Relaxed structures from a DFT study of gaseous CClBr; name: bromochloromethylene

They can include metastable forms and fragments. An ion may have rearranged or come apart. Learned potentials proposed many of the starting structures.

The neutral form of CClBr (1 Br, 1 C and 1 Cl atoms, singlet), relaxed in ωB97X-D3(BJ):
3
pbc="F F F"
C -0.338 0.126 -0.588
Cl 0.958 -0.966 -0.538
Br -0.62 0.84 1.126

The cation of CClBr (1 Br, 1 C and 1 Cl atoms, charge +1, doublet), relaxed in ωB97X-D3(BJ):
3
pbc="F F F"
C -0.208 0.099 -0.347
Cl 0.881 -0.953 -0.804
Br -0.673 0.854 1.151

The anion of CClBr (1 Br, 1 C and 1 Cl atoms, charge -1, doublet), relaxed in ωB97X-D3(BJ):
3
pbc="F F F"
C -0.369 0.118 -0.701
Cl 1.057 -1.02 -0.472
Br -0.687 0.902 1.173
